Relaxed structures: Im-3m Fe(111) on Pnma SrZnO2(001)

3 cells of Fe(111) on 2 of SrZnO2(001), with [11-2] along [010]; the film is strained by −4.4% and −4.7% in the plane and +5.0% along its normal. The learned potential PET-MAD placed the film on the substrate, for up to three pairs of terminations. DFT then relaxed up to 6 Å on each side of the interface, with the rest of the substrate held and the rest of the film rigid, and the same atoms of each slab alone.

The interface (Fe42O32Sr16Zn16), relaxed in r2SCAN+rVV10:
106
Lattice="-6.6658 0 0 -3.3329 -5.7911 0 0 0 48" pbc="T T F"
O -4.166 -1.383 6.879
O -0.833 -1.383 6.879
Zn -5.832 -1.854 7.577
Zn -2.499 -1.854 7.577
Sr -7.499 -4.907 7.832
Sr -4.166 -4.907 7.832
O -5.834 -3.349 8.878
O -2.501 -3.349 8.878
O -5.834 -0.368 9.202
O -2.501 -0.368 9.202
Sr -7.499 -1.889 10.316
Sr -4.166 -1.889 10.316
Zn -9.165 -4.686 10.439
Zn -5.832 -4.686 10.439
O -7.498 -4.298 11.415
O -4.165 -4.298 11.415
O -5.833 -1.505 12.303
O -2.5 -1.505 12.303
Sr -5.833 -4.008 13.335
Sr -2.5 -4.008 13.335
Zn -4.166 -1.185 13.32
Zn -0.833 -1.185 13.32
O -7.499 -5.501 14.59
O -4.166 -5.501 14.59
O -7.499 -2.606 14.762
O -4.166 -2.606 14.762
Zn -7.499 -4.08 16.032
Zn -4.166 -4.08 16.032
Sr -5.833 -1.112 16.017
Sr -2.5 -1.112 16.017
O -9.165 -4.4 17.049
O -5.833 -4.4 17.049
O -4.166 -1.391 17.962
O -0.833 -1.391 17.962
Sr -7.499 -4.679 18.993
Sr -4.166 -4.679 18.993
Zn -5.833 -1.711 18.979
Zn -2.5 -1.711 18.979
O -5.833 -3.185 20.249
O -2.5 -3.185 20.249
O -5.833 -0.29 20.421
O -2.5 -0.29 20.421
Zn -9.165 -4.606 21.691
Zn -5.833 -4.606 21.691
Sr -7.499 -1.783 21.676
Sr -4.166 -1.783 21.676
O -7.499 -4.286 22.708
O -4.166 -4.286 22.708
O -2.482 -1.506 23.567
O -5.88 -1.522 23.671
Zn -4.143 -1.09 24.529
Zn -0.895 -1.079 24.625
Sr -5.864 -3.881 24.689
Sr -2.462 -3.907 24.677
O -7.51 -5.413 25.719
O -4.18 -5.365 25.847
O -4.079 -2.453 26.072
O -7.671 -2.415 26.276
Sr -5.814 -1.114 27.117
Sr -2.617 -0.589 27.191
Zn -3.971 -3.905 27.313
O -5.77 -3.948 28.045
O -9.115 -4.735 28.125
Zn -7.71 -3.354 28.055
Fe -5.561 -3.421 29.824
Fe -8.914 -5.174 29.92
Fe -2.203 -1.667 30.029
Fe -4.475 -1.444 30.748
Fe -4.486 -5.382 30.779
Fe -7.703 -3.418 30.869
Fe -3.358 -3.41 31.517
Fe -6.671 -5.372 31.581
Fe -6.655 -1.453 31.562
Fe -5.562 -3.407 32.442
Fe -8.898 -5.324 32.465
Fe -2.226 -1.5 32.484
Fe -4.457 -5.337 33.316
Fe -7.777 -3.412 33.345
Fe -4.46 -1.477 33.302
Fe -6.678 -5.344 34.182
Fe -3.351 -3.406 34.165
Fe -6.675 -1.472 34.182
Fe -8.905 -5.333 35.043
Fe -5.57 -3.406 35.04
Fe -2.237 -1.479 35.045
Fe -4.462 -5.334 35.871
Fe -7.795 -3.404 35.871
Fe -4.462 -1.474 35.871
Fe -6.684 -5.334 36.736
Fe -3.351 -3.404 36.736
Fe -6.684 -1.474 36.736
Fe -8.906 -5.334 37.601
Fe -5.573 -3.404 37.601
Fe -2.24 -1.474 37.601
Fe -4.462 -5.334 38.467
Fe -7.795 -3.404 38.467
Fe -4.462 -1.474 38.467
Fe -6.684 -5.334 39.332
Fe -3.351 -3.404 39.332
Fe -6.684 -1.474 39.332
Fe -8.906 -5.334 40.197
Fe -5.573 -3.404 40.197
Fe -2.24 -1.474 40.197
Fe -4.462 -5.334 41.062
Fe -7.795 -3.404 41.062
Fe -4.462 -1.474 41.062

The strained slab of Im-3m Fe(111) alone (Fe42), relaxed in r2SCAN+rVV10:
42
Lattice="-6.6658 0 0 -3.3329 -5.7911 0 0 0 25.6" pbc="T T F"
Fe -8.9 -5.331 7.298
Fe -5.567 -3.401 7.298
Fe -2.234 -1.47 7.298
Fe -4.459 -5.331 8.174
Fe -7.792 -3.4 8.174
Fe -4.459 -1.47 8.174
Fe -6.684 -5.33 8.872
Fe -3.351 -3.4 8.872
Fe -6.684 -1.47 8.872
Fe -8.907 -5.33 9.831
Fe -5.574 -3.4 9.831
Fe -2.241 -1.469 9.831
Fe -4.465 -5.329 10.681
Fe -7.798 -3.399 10.681
Fe -4.465 -1.469 10.681
Fe -6.689 -5.329 11.533
Fe -3.356 -3.398 11.533
Fe -6.689 -1.468 11.533
Fe -8.913 -5.328 12.406
Fe -5.58 -3.397 12.406
Fe -2.247 -1.467 12.406
Fe -4.471 -5.327 13.233
Fe -7.804 -3.396 13.233
Fe -4.472 -1.466 13.233
Fe -6.693 -5.327 14.098
Fe -3.36 -3.396 14.098
Fe -6.693 -1.466 14.098
Fe -8.915 -5.327 14.963
Fe -5.582 -3.396 14.963
Fe -2.249 -1.466 14.963
Fe -4.471 -5.327 15.828
Fe -7.804 -3.396 15.828
Fe -4.472 -1.466 15.828
Fe -6.693 -5.327 16.694
Fe -3.36 -3.396 16.694
Fe -6.693 -1.466 16.694
Fe -8.915 -5.327 17.559
Fe -5.582 -3.396 17.559
Fe -2.249 -1.466 17.559
Fe -4.471 -5.327 18.424
Fe -7.804 -3.396 18.424
Fe -4.472 -1.466 18.424
